Relaxed structures from a DFT study of interstitial H at the prismatic stacking fault on (11-20) in ZnO (P63mc)

They can include metastable forms and reference structures, such as a clean host or a free molecule. Learned potentials proposed many of the starting structures, and made any amorphous part.

A guest at one site (HO120Zn120, charge +1), relaxed in r2SCAN:
241
Lattice="10.4233 0 0 0 11.2085 0 -2.6058 0 24.4823" pbc="T T T"
Zn 0.014 0.935 0.686
O 3.247 0.933 0.688
Zn 5.225 0.934 0.689
O 8.459 0.933 0.693
O 0.641 4.672 0.696
Zn 2.619 4.67 0.692
O 5.854 4.671 0.696
Zn 7.832 4.67 0.695
Zn 0.014 6.539 0.693
O 3.247 6.537 0.693
Zn 5.226 6.538 0.693
O 8.459 6.538 0.696
O 0.641 10.276 0.694
Zn 2.619 10.274 0.689
O 5.853 10.275 0.694
Zn 7.831 10.274 0.693
O 0.639 1.87 2.306
Zn 2.617 1.869 2.3
O 5.851 1.869 2.309
Zn 7.829 1.869 2.305
Zn 0.012 3.738 2.311
O 3.245 3.736 2.313
Zn 5.223 3.736 2.309
O 8.457 3.736 2.316
O 0.639 7.473 2.314
Zn 2.617 7.472 2.306
O 5.851 7.473 2.313
Zn 7.829 7.472 2.309
Zn 0.011 9.341 2.307
O 3.244 9.34 2.309
Zn 5.223 9.34 2.306
O 8.457 9.34 2.313
Zn 0.005 0.933 3.911
O 3.241 0.933 3.923
Zn 5.219 0.932 3.916
O 8.451 0.933 3.929
O 0.634 4.671 3.937
Zn 2.612 4.672 3.922
O 5.847 4.669 3.933
Zn 7.825 4.67 3.927
Zn 0.006 6.538 3.923
O 3.24 6.539 3.929
Zn 5.218 6.536 3.921
O 8.452 6.538 3.933
O 0.633 10.273 3.935
Zn 2.612 10.275 3.918
O 5.846 10.273 3.931
Zn 7.824 10.274 3.922
O 0.63 1.869 5.536
Zn 2.609 1.874 5.525
O 5.839 1.864 5.544
Zn 7.816 1.871 5.533
Zn 0.001 3.737 5.546
Zn 5.213 3.733 5.54
Zn 2.606 7.474 5.535
Zn 7.816 7.473 5.54
Zn -0.002 9.335 5.539
O 3.232 9.342 5.547
Zn 5.211 9.335 5.535
O 3.234 3.74 5.55
O 8.446 3.738 5.557
O 0.627 7.469 5.555
O 5.839 7.468 5.55
O 8.445 9.341 5.552
Zn -0.013 0.927 7.121
Zn 5.201 0.922 7.141
Zn -0.012 6.52 7.147
Zn 5.204 6.521 7.147
Zn 2.594 10.288 7.139
Zn 7.804 10.281 7.149
O 3.225 0.941 7.154
O 8.437 0.937 7.164
O 0.619 4.656 7.188
Zn 2.597 4.679 7.15
O 5.835 4.658 7.17
Zn 7.811 4.675 7.16
O 3.227 6.543 7.163
O 8.438 6.542 7.169
O 0.616 10.267 7.179
O 5.828 10.263 7.17
O 0.62 1.842 8.763
Zn 2.597 1.882 8.76
O 5.836 1.863 8.765
Zn 7.805 1.887 8.766
Zn -0.001 3.719 8.805
O 3.222 3.747 8.784
Zn 5.201 3.731 8.787
O 8.447 3.744 8.795
O 0.622 7.456 8.785
Zn 2.6 7.47 8.776
O 5.829 7.461 8.777
Zn 7.804 7.472 8.782
Zn -0.008 9.311 8.767
O 3.199 9.348 8.777
Zn 5.179 9.316 8.764
O 8.446 9.344 8.782
Zn -0.074 0.86 10.266
Zn 7.752 10.218 10.348
O 3.266 0.985 10.351
Zn 5.242 0.963 10.351
O 8.418 0.957 10.377
O 0.642 4.559 10.449
Zn 2.621 4.647 10.376
O 5.845 4.609 10.393
Zn 7.813 4.638 10.383
Zn -0.003 6.534 10.353
O 3.239 6.602 10.387
Zn 5.213 6.57 10.372
O 8.456 6.6 10.39
O 0.63 10.215 10.438
Zn 2.638 10.247 10.371
O 5.801 10.196 10.386
H 0.881 2.501 11.71
O 0.76 1.583 12.009
Zn -0.112 9.816 12.139
Zn 7.804 0.943 12.249
Zn 2.769 1.02 12.228
O 5.834 0.985 12.246
O 5.835 6.609 12.249
O 0.628 6.676 12.233
O 8.423 10.16 12.224
O 3.238 4.618 12.256
Zn 5.212 4.645 12.262
O 8.439 4.626 12.263
Zn -0.035 4.749 12.317
Zn 2.609 6.583 12.254
Zn 7.798 6.585 12.256
Zn 5.195 10.233 12.26
O 3.204 10.258 12.259
O 8.451 1.842 13.826
O 0.602 9.359 13.825
O 3.224 1.883 13.863
Zn 5.214 1.887 13.856
Zn -0.025 1.952 13.893
O 5.83 3.75 13.859
Zn 7.8 3.726 13.852
O 0.622 3.801 13.872
Zn 2.606 3.762 13.873
Zn -0.018 7.459 13.897
O 3.206 7.474 13.857
Zn 5.184 7.475 13.854
O 8.433 7.465 13.859
Zn 2.59 9.339 13.855
Zn 7.766 9.319 13.867
O 5.801 9.352 13.857
O 0.616 0.946 15.416
Zn 2.6 0.93 15.483
O 5.825 0.944 15.466
Zn 7.797 0.923 15.475
Zn -0.021 4.698 15.521
O 3.228 4.676 15.488
Zn 5.204 4.684 15.492
O 8.43 4.658 15.469
Zn 2.601 6.539 15.496
Zn 7.794 6.524 15.487
O 0.622 6.555 15.492
O 5.821 6.552 15.47
Zn -0.033 10.291 15.465
O 3.208 10.273 15.467
Zn 5.185 10.289 15.49
O 8.422 10.267 15.457
Zn -0.001 1.866 17.086
O 3.224 1.867 17.082
Zn 5.204 1.874 17.099
O 8.446 1.861 17.068
O 0.625 3.732 17.092
Zn 2.604 3.737 17.109
O 5.835 3.739 17.09
Zn 7.811 3.729 17.103
Zn -0.012 7.491 17.116
O 3.227 7.481 17.094
Zn 5.205 7.481 17.103
O 8.436 7.471 17.083
Zn 2.594 9.343 17.101
O 5.83 9.349 17.083
Zn 7.806 9.338 17.096
O 0.614 9.359 17.063
O 0.629 0.935 18.688
Zn 2.608 0.935 18.716
O 5.842 0.937 18.701
Zn 7.819 0.934 18.706
O -1.975 4.67 18.703
Zn 0.002 4.672 18.721
O 3.236 4.674 18.711
Zn 5.214 4.674 18.719
O 0.629 6.541 18.706
Zn 2.608 6.54 18.72
O 5.841 6.541 18.705
Zn 7.818 6.537 18.715
O -1.978 10.275 18.698
Zn -0.001 10.277 18.709
O 3.233 10.277 18.704
Zn 5.211 10.278 18.716
O -1.97 1.868 20.313
Zn 0.008 1.868 20.321
O 3.242 1.87 20.32
Zn 5.221 1.87 20.329
O 0.636 3.735 20.323
Zn 2.614 3.738 20.336
O 5.848 3.737 20.324
Zn 7.826 3.736 20.331
O -1.971 7.474 20.321
Zn 0.006 7.474 20.334
O 3.241 7.476 20.326
Zn 5.219 7.474 20.332
O 0.634 9.342 20.313
Zn 2.613 9.342 20.331
O 5.846 9.342 20.321
Zn 7.824 9.342 20.327
O 0.639 0.934 21.932
Zn 2.618 0.935 21.944
O 5.852 0.934 21.938
Zn 7.83 0.935 21.939
O -1.966 4.672 21.94
Zn 0.012 4.67 21.947
O 3.246 4.673 21.944
Zn 5.224 4.671 21.948
O 0.64 6.538 21.941
Zn 2.618 6.539 21.948
O 5.851 6.539 21.941
Zn 7.829 6.539 21.945
O -1.966 10.276 21.937
Zn 0.012 10.275 21.941
O 3.245 10.277 21.94
Zn 5.223 10.276 21.945
O -1.964 1.87 23.552
Zn 0.014 1.867 23.553
O 3.248 1.87 23.556
Zn 5.226 1.868 23.558
O 0.642 3.735 23.559
Zn 2.62 3.737 23.562
O 5.854 3.736 23.561
Zn 7.832 3.737 23.561
O -1.964 7.474 23.559
Zn 0.013 7.473 23.56
O 3.248 7.475 23.56
Zn 5.226 7.473 23.562
O 0.641 9.34 23.554
Zn 2.62 9.341 23.559
O 5.853 9.34 23.558
Zn 7.831 9.342 23.558

A guest at one site (HO120Zn120, charge +1), relaxed in r2SCAN:
241
Lattice="10.4233 0 0 0 11.2085 0 -2.6058 0 24.4823" pbc="T T T"
Zn 0.007 0.935 0.687
O 3.241 0.932 0.689
Zn 5.219 0.934 0.687
O 8.453 0.934 0.695
O 0.636 4.671 0.689
Zn 2.614 4.668 0.683
O 5.847 4.67 0.692
Zn 7.825 4.67 0.688
Zn 0.008 6.539 0.693
O 3.241 6.536 0.696
Zn 5.219 6.538 0.691
O 8.453 6.538 0.7
O 0.635 10.276 0.696
Zn 2.614 10.273 0.69
O 5.847 10.275 0.697
Zn 7.825 10.275 0.692
O 0.631 1.867 2.314
Zn 2.61 1.865 2.299
O 5.843 1.867 2.313
Zn 7.821 1.869 2.305
Zn 0.003 3.735 2.294
O 3.238 3.732 2.306
Zn 5.216 3.734 2.301
O 8.448 3.737 2.314
O 0.631 7.472 2.32
Zn 2.609 7.47 2.306
O 5.844 7.471 2.315
Zn 7.821 7.473 2.31
Zn 0.003 9.339 2.303
O 3.237 9.337 2.312
Zn 5.216 9.338 2.305
O 8.449 9.341 2.317
Zn -0.003 0.928 3.917
O 3.229 0.927 3.925
Zn 5.208 0.93 3.917
O 8.443 0.936 3.935
O 0.629 4.672 3.919
Zn 2.608 4.669 3.911
O 5.838 4.669 3.928
Zn 7.814 4.677 3.917
Zn -0.001 6.539 3.929
O 3.23 6.536 3.933
Zn 5.209 6.537 3.922
O 8.444 6.544 3.941
O 0.626 10.27 3.934
Zn 2.605 10.267 3.92
O 5.837 10.272 3.934
Zn 7.814 10.276 3.923
Zn 2.593 1.864 5.526
O 5.83 1.864 5.548
Zn 7.805 1.878 5.534
Zn -0.008 3.73 5.507
O 3.224 3.728 5.538
Zn 5.201 3.73 5.529
Zn 2.594 7.46 5.544
Zn 7.809 7.482 5.546
Zn -0.01 9.322 5.525
O 3.223 9.328 5.548
Zn 5.202 9.331 5.535
O 0.613 1.861 5.557
O 8.44 3.745 5.552
O 0.613 7.456 5.575
O 5.833 7.466 5.552
O 8.437 9.353 5.561
Zn -0.04 0.914 7.137
Zn 5.189 0.929 7.144
Zn 2.61 4.658 7.145
Zn 7.791 4.688 7.141
Zn 7.779 10.303 7.149
O 3.213 0.935 7.153
O 8.416 0.966 7.184
O 0.628 4.642 7.152
O 5.822 4.655 7.163
Zn -0.03 6.508 7.179
O 3.224 6.522 7.168
Zn 5.202 6.527 7.155
O 8.42 6.549 7.183
O 0.632 10.278 7.154
Zn 2.619 10.273 7.151
O 5.808 10.268 7.17
Zn -0.041 3.645 8.665
Zn 0.004 9.33 8.693
O 0.606 1.805 8.814
Zn 2.604 1.827 8.787
O 5.799 1.846 8.796
Zn 7.764 1.897 8.796
O 3.238 3.697 8.773
Zn 5.233 3.73 8.792
O 8.438 3.772 8.798
O 0.599 7.387 8.817
Zn 2.567 7.446 8.773
O 5.845 7.474 8.77
Zn 7.818 7.505 8.793
O 3.193 9.32 8.785
Zn 5.173 9.328 8.783
O 8.457 9.383 8.766
H 0.582 5.478 9.97
O 0.706 4.575 10.315
O 3.17 0.863 10.36
Zn 5.154 0.906 10.358
O 8.424 1.008 10.397
Zn 2.787 4.611 10.378
O 5.888 4.662 10.368
Zn 7.869 4.766 10.358
O 3.255 6.59 10.38
Zn 5.232 6.619 10.38
Zn 2.545 10.072 10.445
O 5.844 10.186 10.388
Zn 7.811 10.228 10.377
Zn -0.089 1.164 10.46
O 8.524 6.793 10.467
O 0.597 9.562 10.58
Zn -0.077 7.581 10.688
O 0.639 0.932 12.197
O 5.788 0.986 12.232
O 3.27 4.617 12.248
O 8.459 4.673 12.226
O 0.66 6.679 12.248
Zn 2.642 0.907 12.253
Zn 7.744 0.955 12.271
Zn 5.258 4.658 12.253
Zn -0.025 4.818 12.257
Zn 2.65 6.588 12.256
O 5.83 6.627 12.258
Zn 7.787 6.63 12.293
Zn -0.055 10.243 12.317
O 3.243 10.163 12.272
Zn 5.216 10.21 12.265
O 8.41 10.222 12.259
Zn -0.005 1.896 13.81
O 3.197 1.85 13.83
Zn 5.18 1.886 13.843
O 8.443 1.867 13.82
Zn 2.589 3.724 13.834
O 5.844 3.743 13.839
Zn 7.821 3.739 13.819
O 0.609 3.773 13.769
Zn 0.007 7.504 13.923
O 3.218 7.454 13.873
Zn 5.192 7.489 13.881
O 8.456 7.481 13.884
Zn 2.587 9.321 13.891
Zn 7.798 9.339 13.884
O 0.615 9.367 13.904
O 5.827 9.35 13.874
O 0.61 0.97 15.432
O 8.442 4.659 15.446
Zn 2.588 0.927 15.48
Zn 7.803 0.948 15.466
O 5.826 0.957 15.452
O 3.225 4.644 15.451
Zn -0.007 4.66 15.456
Zn 5.204 4.673 15.471
O 0.627 6.524 15.488
Zn 2.604 6.509 15.501
O 5.833 6.538 15.476
Zn 7.809 6.523 15.497
Zn -0.02 10.312 15.517
O 3.222 10.275 15.485
Zn 5.198 10.299 15.495
O 8.43 10.29 15.481
Zn -0.006 1.875 17.085
O 3.23 1.863 17.078
Zn 5.209 1.874 17.092
O 8.441 1.871 17.075
O 0.627 3.739 17.065
Zn 2.605 3.73 17.092
O 5.837 3.741 17.078
Zn 7.815 3.739 17.083
Zn -0.002 7.476 17.108
O 3.233 7.468 17.09
Zn 5.212 7.477 17.102
O 8.444 7.475 17.09
O 0.624 9.345 17.095
Zn 2.603 9.335 17.108
O 5.835 9.346 17.088
Zn 7.812 9.343 17.103
O 0.629 0.938 18.69
Zn 2.608 0.933 18.709
O 5.841 0.937 18.698
Zn 7.819 0.937 18.704
O -1.974 4.671 18.693
Zn 0.004 4.67 18.699
O 3.237 4.668 18.697
Zn 5.216 4.672 18.707
O 0.632 6.537 18.71
Zn 2.61 6.536 18.719
O 5.843 6.539 18.708
Zn 7.821 6.539 18.717
O -1.976 10.278 18.709
Zn 0.001 10.278 18.723
O 3.236 10.275 18.711
Zn 5.214 10.278 18.717
O -1.971 1.87 20.316
Zn 0.007 1.869 20.319
O 3.24 1.869 20.318
Zn 5.219 1.869 20.324
O 0.634 3.736 20.311
Zn 2.613 3.736 20.323
O 5.847 3.737 20.318
Zn 7.825 3.738 20.319
O -1.971 7.474 20.325
Zn 0.007 7.472 20.332
O 3.241 7.472 20.326
Zn 5.219 7.473 20.331
O 0.635 9.339 20.327
Zn 2.613 9.34 20.333
O 5.846 9.341 20.325
Zn 7.824 9.342 20.331
O 0.636 0.935 21.933
Zn 2.615 0.935 21.939
O 5.848 0.935 21.938
Zn 7.827 0.937 21.937
O -1.969 4.671 21.934
Zn 0.01 4.668 21.934
O 3.243 4.67 21.936
Zn 5.221 4.67 21.939
O 0.637 6.536 21.943
Zn 2.615 6.537 21.945
O 5.849 6.537 21.944
Zn 7.827 6.538 21.945
O -1.969 10.277 21.943
Zn 0.008 10.275 21.946
O 3.243 10.276 21.944
Zn 5.221 10.276 21.945
O -1.969 1.869 23.556
Zn 0.009 1.867 23.551
O 3.243 1.869 23.557
Zn 5.221 1.868 23.556
O 0.637 3.734 23.552
Zn 2.615 3.736 23.553
O 5.849 3.736 23.557
Zn 7.827 3.737 23.55
O -1.969 7.473 23.562
Zn 0.009 7.471 23.559
O 3.243 7.473 23.561
Zn 5.221 7.472 23.561
O 0.637 9.338 23.56
Zn 2.615 9.34 23.559
O 5.848 9.34 23.562
Zn 7.826 9.341 23.558

A guest at one site (HO120Zn120, charge +1), relaxed in r2SCAN:
241
Lattice="10.4233 0 0 0 11.2085 0 -2.6058 0 24.4823" pbc="T T T"
Zn 0.003 0.935 0.691
O 3.236 0.936 0.702
Zn 5.215 0.937 0.688
O 8.448 0.935 0.698
O 0.632 4.672 0.703
Zn 2.61 4.672 0.693
O 5.844 4.675 0.696
Zn 7.822 4.673 0.689
Zn 0.004 6.54 0.685
O 3.239 6.539 0.688
Zn 5.217 6.543 0.68
O 8.45 6.541 0.692
O 0.631 10.276 0.695
Zn 2.608 10.276 0.68
O 5.843 10.278 0.688
Zn 7.821 10.276 0.684
O 0.625 1.869 2.32
Zn 2.602 1.873 2.305
O 5.836 1.874 2.313
Zn 7.814 1.873 2.302
Zn -0.002 3.738 2.31
O 3.231 3.739 2.324
Zn 5.21 3.742 2.302
O 8.444 3.739 2.316
O 0.627 7.473 2.313
Zn 2.604 7.476 2.29
O 5.838 7.479 2.305
Zn 7.816 7.476 2.299
Zn -0.004 9.34 2.301
O 3.231 9.345 2.31
Zn 5.21 9.345 2.296
O 8.442 9.344 2.313
Zn -0.016 0.934 3.92
Zn 5.199 0.944 3.917
O 8.432 0.941 3.935
O 3.218 0.952 3.949
O 0.625 4.664 3.947
Zn 2.602 4.673 3.927
O 5.827 4.675 3.931
Zn 7.806 4.676 3.919
Zn -0.009 6.532 3.914
O 3.228 6.538 3.917
Zn 5.207 6.545 3.912
O 8.439 6.541 3.928
O 0.615 10.276 3.934
Zn 2.591 10.293 3.901
O 5.827 10.288 3.921
Zn 7.805 10.281 3.915
Zn 2.573 1.886 5.542
Zn 7.789 1.878 5.533
Zn -0.024 3.726 5.544
O 8.427 3.74 5.549
Zn 5.202 3.752 5.542
O 0.613 7.467 5.547
Zn 2.589 7.503 5.495
O 5.831 7.489 5.533
Zn 7.807 7.48 5.532
Zn -0.027 9.33 5.53
Zn 5.199 9.35 5.524
O 3.217 9.368 5.536
O 8.423 9.351 5.549
O 0.602 1.855 5.568
O 5.808 1.879 5.553
O 3.215 3.747 5.59
Zn -0.076 0.894 7.137
Zn 2.558 4.764 7.108
Zn -0.022 6.528 7.148
O 3.234 6.607 7.125
Zn 2.552 10.255 7.128
O 3.211 0.938 7.187
Zn 5.209 0.93 7.153
O 8.383 0.939 7.172
O 0.607 4.649 7.187
O 5.834 4.701 7.152
Zn 7.814 4.695 7.151
Zn 5.216 6.575 7.152
O 8.434 6.559 7.164
O 0.585 10.247 7.181
O 5.799 10.275 7.162
Zn 7.776 10.268 7.155
Zn 2.518 1.548 8.821
O 0.611 1.801 8.779
O 5.762 1.916 8.776
Zn 7.76 1.889 8.779
Zn -0.005 3.7 8.798
O 8.447 3.734 8.764
Zn 5.268 3.805 8.792
O 0.628 7.432 8.789
Zn 2.602 7.491 8.754
O 5.857 7.503 8.781
Zn 7.834 7.464 8.815
Zn -0.056 9.293 8.793
O 3.198 9.405 8.797
Zn 5.193 9.356 8.797
O 8.401 9.359 8.798
O 3.296 4.278 8.943
H 3.328 5.19 9.36
O 3.325 6.673 10.332
Zn -0.061 0.958 10.398
O 8.409 1.023 10.386
O 5.908 4.621 10.407
Zn 7.87 4.607 10.393
Zn 0.091 6.447 10.364
O 8.534 6.549 10.372
Zn 5.268 6.602 10.396
O 0.605 10.183 10.399
Zn 7.745 10.287 10.36
O 5.761 10.363 10.35
Zn 5.183 1.158 10.454
O 0.689 4.384 10.475
Zn 2.502 9.867 10.495
O 3.217 1.762 10.572
Zn 2.502 3.673 10.751
Zn 2.639 6.442 12.138
O 0.594 0.982 12.249
O 0.667 6.525 12.229
Zn 7.868 6.56 12.246
O 8.39 10.224 12.229
O 3.235 10.281 12.186
Zn 5.242 10.292 12.247
Zn 2.55 0.96 12.298
O 5.833 1.043 12.279
Zn 7.807 0.99 12.278
O 3.285 4.533 12.291
Zn -0.016 4.6 12.319
Zn 5.264 4.641 12.268
O 8.456 4.59 12.273
O 5.898 6.6 12.252
Zn -0.076 10.241 12.277
O 3.214 7.43 13.757
Zn 0.025 7.457 13.812
Zn 5.19 7.477 13.826
O 8.468 7.468 13.837
O 0.633 9.339 13.82
Zn 2.609 9.3 13.814
Zn 7.786 9.313 13.843
O 5.803 9.359 13.824
O 3.214 1.834 13.888
Zn -0.015 1.866 13.882
Zn 5.185 1.899 13.898
O 8.437 1.855 13.873
O 0.645 3.717 13.898
Zn 2.621 3.712 13.937
Zn 7.806 3.721 13.883
O 5.836 3.753 13.882
O 0.631 6.545 15.449
Zn 2.608 6.544 15.434
O 3.22 10.239 15.43
O 8.433 10.251 15.449
O 0.614 0.913 15.479
Zn 2.588 0.895 15.509
O 5.83 0.933 15.483
Zn 7.805 0.909 15.495
Zn -0.002 4.683 15.504
O 3.243 4.681 15.507
Zn 5.218 4.702 15.504
O 8.446 4.67 15.482
Zn 7.818 6.537 15.463
O 5.84 6.567 15.45
Zn -0.013 10.256 15.465
Zn 5.198 10.28 15.475
Zn -0.002 1.862 17.1
O 3.232 1.859 17.091
Zn 5.211 1.873 17.106
O 8.444 1.861 17.088
O 0.63 3.729 17.098
Zn 2.607 3.73 17.116
O 5.844 3.738 17.095
Zn 7.822 3.731 17.104
Zn 0.003 7.466 17.08
O 3.235 7.466 17.057
Zn 5.213 7.477 17.086
O 8.448 7.467 17.076
O 0.627 9.335 17.074
Zn 2.604 9.329 17.08
O 5.839 9.345 17.076
Zn 7.818 9.332 17.088
O 0.632 0.928 18.709
Zn 2.609 0.928 18.719
O 5.844 0.933 18.711
Zn 7.822 0.93 18.716
O -1.971 4.669 18.712
Zn 0.007 4.669 18.719
O 3.242 4.671 18.716
Zn 5.22 4.673 18.719
O 0.636 6.536 18.693
Zn 2.614 6.538 18.69
O 5.845 6.541 18.695
Zn 7.825 6.537 18.703
O -1.974 10.27 18.696
Zn 0.005 10.269 18.701
O 3.237 10.268 18.687
Zn 5.217 10.274 18.705
O -1.97 1.867 20.326
Zn 0.008 1.865 20.329
O 3.242 1.867 20.325
Zn 5.22 1.869 20.331
O 0.636 3.732 20.33
Zn 2.614 3.735 20.333
O 5.849 3.735 20.329
Zn 7.827 3.735 20.332
O -1.969 7.472 20.317
Zn 0.01 7.47 20.315
O 3.242 7.471 20.308
Zn 5.22 7.472 20.319
O 0.636 9.338 20.315
Zn 2.614 9.339 20.315
O 5.847 9.34 20.317
Zn 7.826 9.339 20.32
O 0.636 0.931 21.945
Zn 2.614 0.933 21.943
O 5.849 0.932 21.945
Zn 7.827 0.933 21.944
O -1.968 4.672 21.947
Zn 0.009 4.67 21.945
O 3.244 4.673 21.945
Zn 5.221 4.672 21.944
O 0.637 6.538 21.934
Zn 2.616 6.541 21.929
O 5.849 6.539 21.936
Zn 7.827 6.54 21.936
O -1.969 10.274 21.937
Zn 0.009 10.272 21.933
O 3.242 10.274 21.931
Zn 5.221 10.274 21.936
Zn 0.008 7.472 23.547
Zn 2.614 9.342 23.548
O -1.971 1.869 23.563
Zn 0.007 1.868 23.558
O 3.241 1.871 23.56
Zn 5.219 1.869 23.557
O 0.635 3.736 23.566
Zn 2.613 3.738 23.557
O 5.848 3.736 23.563
Zn 7.826 3.737 23.561
O -1.97 7.474 23.556
O 3.241 7.475 23.55
Zn 5.219 7.474 23.55
O 0.635 9.34 23.555
O 5.847 9.341 23.557
Zn 7.825 9.341 23.552

A guest at one site (HO120Zn120, charge +1), relaxed in r2SCAN:
241
Lattice="10.4233 0 0 0 11.2085 0 -2.6058 0 24.4823" pbc="T T T"
Zn 0.008 0.938 0.68
O 3.242 0.936 0.69
Zn 5.22 0.936 0.683
O 8.454 0.937 0.695
O 0.639 4.68 0.675
Zn 2.617 4.676 0.672
O 5.849 4.674 0.69
Zn 7.825 4.673 0.683
Zn 0.007 6.545 0.672
O 3.244 6.541 0.688
Zn 5.222 6.541 0.682
O 8.454 6.54 0.694
O 0.637 10.282 0.688
Zn 2.615 10.278 0.681
O 5.849 10.278 0.693
Zn 7.826 10.277 0.685
O 0.629 1.877 2.309
Zn 2.608 1.873 2.292
O 5.842 1.871 2.311
Zn 7.818 1.871 2.299
Zn 0.001 3.742 2.267
O 3.238 3.739 2.296
Zn 5.215 3.737 2.292
O 8.449 3.739 2.315
O 0.633 7.481 2.296
Zn 2.611 7.48 2.291
O 5.844 7.475 2.309
Zn 7.82 7.477 2.298
Zn 0.002 9.346 2.291
O 3.238 9.345 2.308
Zn 5.216 9.342 2.298
O 8.448 9.344 2.313
Zn -0.007 0.932 3.903
O 3.224 0.943 3.923
Zn 5.202 0.932 3.91
O 8.441 0.94 3.932
O 0.628 4.682 3.899
Zn 2.609 4.68 3.893
O 5.836 4.673 3.923
Zn 7.808 4.679 3.912
O 3.228 6.545 3.923
Zn 5.206 6.541 3.911
O 8.444 6.541 3.93
Zn -0.004 6.551 3.895
O 0.626 10.284 3.918
Zn 2.604 10.282 3.909
O 5.834 10.276 3.928
Zn 7.809 10.278 3.916
Zn -0.051 3.685 5.415
Zn 2.592 1.869 5.528
O 5.818 1.856 5.55
Zn 7.79 1.862 5.534
O 3.237 3.733 5.514
Zn 5.222 3.727 5.521
O 0.623 7.497 5.516
Zn 2.605 7.497 5.52
O 5.827 7.474 5.542
Zn 7.798 7.48 5.526
Zn 5.196 9.342 5.533
O 8.433 9.344 5.549
Zn -0.014 9.366 5.522
O 3.219 9.362 5.546
O 0.608 1.862 5.556
O 8.424 3.74 5.56
O 0.692 4.774 6.981
Zn -0.043 0.915 7.148
Zn 5.16 0.91 7.141
Zn 2.745 4.707 7.111
Zn -0.063 6.664 7.12
O 3.186 0.948 7.164
O 8.411 0.941 7.166
O 5.814 4.658 7.17
Zn 7.794 4.673 7.168
Zn 5.219 6.545 7.155
O 8.412 6.54 7.17
O 3.236 6.579 7.153
O 0.598 10.264 7.174
Zn 2.577 10.283 7.157
O 5.815 10.266 7.164
Zn 7.788 10.274 7.152
H 0.448 4.345 7.809
O 0.598 1.796 8.816
O 5.766 1.846 8.779
Zn 7.713 1.81 8.778
Zn 2.591 1.87 8.795
Zn 5.172 3.721 8.788
O 8.36 3.715 8.828
O 3.178 3.751 8.761
O 0.609 7.435 8.776
Zn 2.591 7.484 8.785
O 5.817 7.466 8.788
Zn 7.786 7.493 8.798
Zn -0.016 9.313 8.788
O 3.214 9.349 8.775
Zn 5.191 9.337 8.789
O 8.433 9.354 8.78
Zn -0.32 3.322 9.471
Zn 0.018 0.785 10.401
O 3.212 0.979 10.39
Zn 5.18 0.957 10.398
O 8.481 1.016 10.376
O 0.623 4.599 10.432
Zn 2.614 4.634 10.385
O 5.775 4.616 10.387
Zn 7.715 4.687 10.409
Zn -0.023 6.585 10.392
O 3.211 6.595 10.384
Zn 5.181 6.593 10.392
O 8.435 6.6 10.387
O 0.651 10.105 10.424
Zn 2.628 10.203 10.403
O 5.847 10.216 10.385
Zn 7.81 10.227 10.39
O 5.858 0.995 12.243
O 8.447 4.614 12.243
O 0.626 6.618 12.247
O 5.842 6.602 12.246
O 8.458 10.212 12.243
O 0.639 0.943 12.261
Zn 2.61 0.945 12.279
Zn 7.826 0.966 12.258
O 3.218 4.614 12.252
Zn 5.186 4.65 12.284
Zn -0.012 4.699 12.346
Zn 2.602 6.578 12.27
Zn 7.812 6.587 12.276
Zn 0.004 10.187 12.309
O 3.261 10.201 12.259
Zn 5.231 10.239 12.271
Zn -0.006 1.863 13.848
Zn 5.208 1.874 13.85
O 8.443 1.859 13.848
O 3.232 1.853 13.856
O 0.622 3.732 13.874
Zn 2.598 3.717 13.86
O 5.83 3.746 13.854
Zn 7.804 3.723 13.851
Zn -0.007 7.477 13.88
O 3.23 7.455 13.861
Zn 5.205 7.482 13.859
O 8.443 7.466 13.861
O 0.639 9.33 13.894
Zn 2.615 9.326 13.867
O 5.841 9.346 13.863
Zn 7.812 9.335 13.859
O 0.626 0.94 15.47
Zn 2.602 0.922 15.487
O 5.838 0.943 15.466
Zn 7.813 0.926 15.479
Zn -0.011 4.667 15.504
O 3.229 4.656 15.47
Zn 5.204 4.677 15.487
O 8.438 4.66 15.464
O 0.624 6.529 15.477
Zn 2.601 6.519 15.489
O 5.834 6.542 15.47
Zn 7.808 6.524 15.488
Zn -0.003 10.287 15.504
O 3.235 10.267 15.477
Zn 5.21 10.287 15.489
O 8.445 10.27 15.469
Zn 0.003 1.866 17.097
O 3.238 1.863 17.088
Zn 5.216 1.869 17.093
O 8.449 1.865 17.083
O 0.633 3.731 17.098
Zn 2.611 3.729 17.099
O 5.842 3.736 17.087
Zn 7.819 3.73 17.093
Zn 0.004 7.471 17.099
O 3.237 7.467 17.087
Zn 5.215 7.475 17.095
O 8.45 7.469 17.084
O 0.633 9.336 17.097
Zn 2.611 9.334 17.1
O 5.845 9.341 17.088
Zn 7.822 9.336 17.094
O 0.638 0.931 18.706
Zn 2.615 0.931 18.711
O 5.849 0.933 18.704
Zn 7.826 0.932 18.707
O -1.97 4.67 18.7
Zn 0.008 4.67 18.715
O 3.243 4.669 18.705
Zn 5.22 4.671 18.71
O 0.637 6.535 18.707
Zn 2.615 6.535 18.712
O 5.848 6.538 18.704
Zn 7.826 6.537 18.708
O -1.969 10.274 18.703
Zn 0.009 10.273 18.716
O 3.244 10.273 18.707
Zn 5.221 10.275 18.711
O -1.966 1.87 20.319
Zn 0.012 1.867 20.323
O 3.247 1.868 20.322
Zn 5.224 1.868 20.322
O 0.641 3.733 20.323
Zn 2.619 3.735 20.324
O 5.852 3.735 20.322
Zn 7.829 3.736 20.318
O -1.965 7.475 20.318
Zn 0.012 7.473 20.324
O 3.247 7.473 20.322
Zn 5.224 7.473 20.323
O 0.641 9.338 20.326
Zn 2.619 9.34 20.326
O 5.852 9.34 20.324
Zn 7.829 9.341 20.322
O 0.642 0.933 21.939
Zn 2.619 0.935 21.938
O 5.853 0.934 21.94
Zn 7.83 0.936 21.935
O -1.964 4.674 21.932
Zn 0.013 4.672 21.935
O 3.248 4.673 21.939
Zn 5.225 4.671 21.937
O 0.642 6.538 21.939
Zn 2.62 6.539 21.937
O 5.853 6.538 21.94
Zn 7.83 6.541 21.933
O -1.964 10.278 21.937
Zn 0.013 10.276 21.938
O 3.248 10.277 21.941
Zn 5.225 10.276 21.938
Zn 0.012 1.87 23.548
Zn 2.619 3.737 23.549
Zn 7.828 3.738 23.539
O -1.965 7.479 23.549
Zn 0.013 7.476 23.548
Zn 7.829 9.345 23.548
O -1.966 1.872 23.554
O 3.246 1.87 23.557
Zn 5.223 1.869 23.551
O 0.642 3.736 23.552
O 5.851 3.737 23.558
O 3.247 7.476 23.556
Zn 5.224 7.475 23.551
O 0.641 9.342 23.557
Zn 2.618 9.343 23.552
O 5.852 9.342 23.559
